Relaxed crystal structures

RbNaSe (Pnma), relaxed in PBE:
{"group": "Pnma", "cell": {"a": 8.457, "b": 4.989, "c": 8.832}, "sites": [["Rb", "4c", 0.0096, 0.25, 0.6832], ["Na", "4c", 0.1436, 0.25, 0.0739], ["Se", "4c", 0.7892, 0.25, 0.1044]]}

CsNaSe (P4/nmm), relaxed in PBE:
{"group": "P4/nmm", "origin": 2, "cell": {"a": 5.028, "c": 8.23}, "sites": [["Na", "2a", 0.75, 0.25, 0], ["Cs", "2c", 0.25, 0.25, 0.6534], ["Se", "2c", 0.25, 0.25, 0.1961]]}

Cs7Na5Se4 (F-43m), relaxed in PBE:
{"group": "F-43m", "cell": {"a": 15.929}, "sites": [["Se", "16e", 0.1448, 0.1448, 0.1448], ["Na", "16e", 0.3225, 0.3225, 0.3225], ["Cs", "24f", 0.2264, 0, 0], ["Na", "4b", 0.5, 0.5, 0.5], ["Cs", "4d", 0.75, 0.75, 0.75]]}

Cs3NaSe (Pm-3m), relaxed in PBE:
{"group": "Pm-3m", "cell": {"a": 7.079}, "sites": [["Na", "1a", 0, 0, 0], ["Se", "1b", 0.5, 0.5, 0.5], ["Cs", "3c", 0, 0.5, 0.5]]}

Cs4Na2Se3 (C2/m), relaxed in PBE:
{"group": "C2/m", "cell": {"a": 16.692, "b": 5.286, "c": 9.229, "beta": 105.6}, "sites": [["Se", "2a", 0, 0, 0], ["Se", "4i", 0.7513, 0, 0.2169], ["Na", "4i", 0.1882, 0, 0.0487], ["Cs", "4i", 0.4213, 0, 0.1707], ["Cs", "4i", 0.1489, 0, 0.3821]]}

CsNaSe (P213), relaxed in PBE:
{"group": "P2_13", "cell": {"a": 7.791}, "sites": [["Se", "4a", 0.0639, 0.0639, 0.0639], ["Cs", "4a", 0.3356, 0.3356, 0.3356], ["Na", "4a", 0.648, 0.648, 0.648]]}

Cs4Na2Se3 (C2/m), relaxed in PBE:
{"group": "C2/m", "cell": {"a": 24.026, "b": 7.326, "c": 11.439, "beta": 134.66}, "sites": [["Cs", "4g", 0, 0.2513, 0], ["Na", "8j", 0.178, 0.2516, 0.0058], ["Se", "4i", 0.8198, 0, 0.2024], ["Se", "4i", 0.1752, 0, 0.2137], ["Se", "4i", 0.461, 0, 0.1993], ["Cs", "4i", 0.3702, 0, 0.3592], ["Cs", "4i", 0.0077, 0, 0.3356], ["Cs", "4i", 0.7299, 0, 0.3623]]}

Cs4Na2Se3 (Cmcm), relaxed in PBE:
{"group": "Cmcm", "cell": {"a": 13.894, "b": 15.476, "c": 7.355}, "sites": [["Na", "8e", 0.1349, 0, 0], ["Se", "4c", 0, 0.0995, 0.25], ["Se", "8g", 0.2497, 0.8927, 0.25], ["Cs", "4c", 0, 0.8375, 0.25], ["Cs", "8g", 0.2601, 0.1559, 0.25], ["Cs", "4c", 0, 0.3423, 0.25]]}

Cs2NaSe2 (I4/mmm), relaxed in PBE:
{"group": "I4/mmm", "cell": {"a": 5.117, "c": 29.564}, "sites": [["Na", "4d", 0, 0.5, 0.25], ["Se", "4e", 0, 0, 0.0409], ["Cs", "4e", 0, 0, 0.1571], ["Se", "4e", 0, 0, 0.3029], ["Cs", "4e", 0, 0, 0.433]]}

Cs5Na3Se4 (R3), relaxed in PBE:
{"group": "R3", "cell": {"a": 11.654, "c": 13.24}, "sites": [["Se", "3a", 0, 0, 0.05], ["Cs", "3a", 0, 0, 0.3364], ["Cs", "3a", 0, 0, 0.7579], ["Se", "9b", 0.7774, 0.0948, 0.6626], ["Na", "9b", 0.4071, 0.293, 0.4565], ["Cs", "9b", 0.6581, 0.7632, 0.5793]]}
